Relaxed surfaces of TlBa2V2O8Cs (P21)

Miller indices refer to the conventional cell with roughly a = 10.5 Å, b = 6.0 Å, c = 8.0 Å, beta = 90.3°. A slab's termination, or an adsorbate's site, needn't be the most stable one. Unless it was free, the lattice is the bulk crystal's, which may come from another functional.

A (101) slab (8 Ba, 4 Cs, 32 O, 4 Tl and 8 V atoms), relaxed in r2SCAN:
56
Lattice="6.0153 0 0 0 13.1234 0 0 0 28.5533" pbc="T T F"
Cs 2.961 3.85 8.116
O 1.518 11.33 8.371
O 4.623 11.424 8.499
Tl 3.132 9.523 8.603
O 6.004 4.236 8.774
V 0.092 11.015 9.271
O 0.034 9.357 9.707
Ba 2.965 13.047 9.884
O 4.546 2.174 10.048
V 5.964 3.15 10.103
Ba 0.015 6.588 10.082
O 1.422 2.256 10.197
O 2.841 5.683 10.522
O 0.241 11.916 10.723
O 5.804 4.175 11.463
O 3.248 10.93 11.695
V 2.945 6.653 11.922
O 4.403 7.564 11.909
O 1.53 7.619 11.996
Ba 3.101 3.155 12.252
Ba 5.908 9.837 12.415
O 3 0.407 12.52
Tl 0.136 0.502 12.749
V 3.063 11.894 13.076
O 2.967 5.636 13.305
Cs 5.966 5.804 13.908
O 1.578 11.505 13.869
O 4.45 11.604 14.046
O 1.442 2.949 14.507
Cs 2.958 8.749 14.645
O 4.585 3.048 14.684
O 5.975 8.918 15.248
V 0.055 2.66 15.478
Tl 3.144 0.928 15.804
O 6.007 1.023 16.033
Ba 2.9 4.717 16.138
Ba 0.093 11.398 16.301
O 4.537 6.935 16.557
O 1.395 6.99 16.644
V 5.953 7.901 16.632
O 0.24 3.623 16.858
O 2.797 10.378 17.091
O 3.248 2.637 17.83
O 5.848 8.87 18.031
O 4.43 12.297 18.356
Ba 3.022 7.966 18.472
V 2.956 11.403 18.45
O 1.539 12.379 18.505
Ba 5.973 1.506 18.669
O 3.041 5.196 18.846
V 3.099 3.539 19.282
O 2.997 10.318 19.779
Tl 0.124 5.03 19.95
O 1.616 3.13 20.055
O 4.526 3.223 20.183
Cs 5.969 10.704 20.437

A (10-1) slab (8 Ba, 4 Cs, 32 O, 4 Tl and 8 V atoms), relaxed in r2SCAN:
56
Lattice="6.0153 0 0 0 13.1873 0 0 0 28.5827" pbc="T T F"
O 4.588 8.337 8.295
Tl 3.147 2.77 8.647
O 1.398 8.22 8.589
Cs 2.927 10.624 8.847
O 0.048 2.214 8.898
V 5.929 8.702 9.25
O 5.973 10.419 9.643
Ba 3.142 6.755 9.817
O 1.534 4.263 10.149
Ba 5.922 13.092 10.124
V 0.099 3.302 10.194
O 4.626 4.191 10.261
O 3.236 0.912 10.624
O 5.649 7.868 10.729
O 0.228 2.313 11.595
O 2.751 8.881 11.677
O 1.585 12.213 11.896
V 3.047 13.1 12.017
O 4.441 12.113 12.076
Ba 2.964 3.382 12.371
Ba 0.097 9.905 12.412
O 3.006 6.272 12.536
Cs 5.996 5.854 12.746
V 2.952 7.921 13.052
O 2.962 0.919 13.4
Tl 0.17 0.837 13.784
O 4.392 8.325 13.918
O 1.571 8.174 14.045
O 4.579 3.526 14.538
O 1.384 3.375 14.665
Tl 3.178 10.863 14.798
O 5.97 10.781 15.183
V 5.96 3.78 15.531
Cs 2.989 5.847 15.837
O 6.014 5.428 16.047
Ba 3.105 1.795 16.171
Ba 5.972 8.319 16.212
O 1.433 12.774 16.506
V 0.04 11.788 16.565
O 4.592 12.675 16.687
O 5.758 2.82 16.906
O 3.236 9.387 16.988
O 2.641 3.832 17.854
O 0.228 10.788 17.959
O 1.618 7.509 18.321
O 4.542 7.437 18.434
V 3.107 8.398 18.389
Ba 2.915 11.795 18.459
Ba 0.134 4.945 18.766
O 2.965 1.281 18.94
V 2.922 2.998 19.332
Cs 5.935 1.076 19.735
O 3.055 9.487 19.685
Tl 0.14 8.931 19.935
O 4.406 3.48 19.993
O 1.58 3.363 20.287

A (001) slab (8 Ba, 4 Cs, 32 O, 4 Tl and 8 V atoms), relaxed in r2SCAN with the first 34 atoms held:
56
Lattice="6.0153 0 0 0 10.4393 0 0 0 33.8034" pbc="T T F"
V 3.07 4.356 12.587
O 1.395 8.678 12.644
O 1.591 3.556 12.957
V 5.953 9.509 13.043
O 4.446 3.523 13.173
O 2.995 5.964 13.186
Tl 0.15 5.981 13.412
O 5.74 9.639 14.717
Ba 0.101 2.058 14.824
Ba 3.108 8.301 14.783
O 2.733 0.72 14.89
Tl 3.158 4.378 16.195
O 6.002 4.395 16.421
O 1.438 6.836 16.433
V 2.945 0.85 16.564
O 4.598 6.803 16.65
O 4.403 1.681 16.962
V 0.062 6.003 17.02
O 1.574 1.677 17.182
O 2.997 9.684 17.187
Cs 5.984 9.51 17.608
O 0.257 5.893 18.719
Ba 5.933 3.088 18.816
Ba 2.926 7.231 18.796
O 3.265 4.426 18.893
Cs 2.976 0.808 20.004
O 6.005 0.634 20.425
O 4.582 8.642 20.43
V 3.07 4.316 20.592
O 1.395 8.637 20.65
O 1.591 3.516 20.962
V 5.953 9.468 21.048
O 4.446 3.483 21.178
O 2.995 5.923 21.191
Tl 3.199 5.388 7.516
O 1.529 6.805 8.633
O 6.008 4.449 8.65
O 4.654 6.872 8.807
V 0.097 6.046 9.189
Ba 2.964 7.23 10.828
Ba 5.902 3.265 10.942
O 3.283 4.398 10.901
O 0.267 5.882 10.912
Cs 2.959 0.784 11.936
O 6.009 0.687 12.417
O 4.553 8.715 12.451
Tl 0.152 5.889 21.316
Ba 3.093 8.415 22.708
O 5.738 9.514 22.729
O 2.662 0.549 22.766
Ba 0.102 1.937 22.885
V 2.921 0.758 24.467
O 4.396 1.547 24.761
O 1.556 1.581 25.037
O 2.984 9.571 25.051
Cs 5.919 9.917 26.1

A (20-1) slab (12 Ba, 6 Cs, 48 O, 6 Tl and 12 V atoms), relaxed in r2SCAN:
84
Lattice="6.0153 0 0 0 19.1571 0 0 0 29.2779" pbc="T T F"
Tl 3.125 14.935 8.336
O 0.073 14.387 8.358
Cs 5.891 3.709 8.633
O 2.924 4.58 8.703
Ba 5.898 11.872 8.817
O 2.466 7.329 8.94
O 3.25 12.526 9.592
V 2.862 5.892 9.739
O 4.654 0.953 9.761
O 1.426 0.738 10.01
O 1.538 10.32 9.993
V 0.11 14.935 9.963
Ba 0.163 7.889 10.095
O 4.436 10.112 10.063
O 4.633 15.723 10.331
O 1.56 15.811 10.275
V 3.041 11.025 10.436
O 4.383 6.009 10.625
V 5.97 0.944 10.822
Ba 3.165 18.167 10.773
O 1.531 5.691 10.855
O 0.207 13.485 10.887
Cs 2.966 2.876 11.396
O 6.011 2.43 11.733
Ba 3 14.109 12.019
O 5.674 18.847 11.96
O 2.97 11.408 12.101
Tl 3.174 7.806 12.518
Tl 0.26 11.198 12.537
O 5.964 7.805 12.734
Ba 5.905 5.026 12.83
O 2.755 0.37 13.212
Cs 0.015 16.348 13.239
O 3.044 16.788 13.197
O 3.342 5.746 14.027
O 4.605 13.497 14.05
O 1.409 13.274 14.118
Ba 0.139 1.194 14.192
V 2.976 18.185 14.209
O 1.594 3.552 14.367
V 0.06 8.174 14.419
O 4.407 3.268 14.535
O 1.4 9.177 14.743
V 3.068 4.271 14.859
O 4.602 8.893 14.911
Ba 3.146 11.251 15.086
V 5.984 13.417 15.069
O 1.597 18.105 15.228
O 4.416 18.328 15.16
O 0.334 6.699 15.251
Cs 3.022 15.254 16.039
O 5.762 12.075 16.066
O 0.037 14.814 16.08
Ba 2.898 7.418 16.448
O 2.956 4.64 16.544
Tl 3.267 1.247 16.741
Tl 0.166 4.639 16.76
O 5.977 1.037 17.177
O 2.666 12.755 17.318
Ba 6.008 17.493 17.259
O 3.003 10.014 17.545
Cs 5.974 9.569 17.882
O 4.539 6.754 18.423
O 3.214 18.117 18.391
V 2.962 11.5 18.456
Ba 0.158 13.435 18.505
O 1.375 6.436 18.653
V 0.034 1.42 18.841
O 1.625 15.879 18.947
O 4.568 15.791 19.003
O 1.429 2.332 19.215
Ba 3.171 4.556 19.183
O 4.545 2.124 19.285
O 4.434 11.707 19.268
V 3.118 16.667 19.314
V 5.87 6.553 19.539
O 1.647 11.492 19.517
O 0.242 19.076 19.686
O 5.474 5.116 20.337
Ba 2.89 0.573 20.461
O 5.931 7.865 20.575
Cs 2.884 8.736 20.645
Tl 0.117 16.667 20.942
O 3.08 17.215 20.92
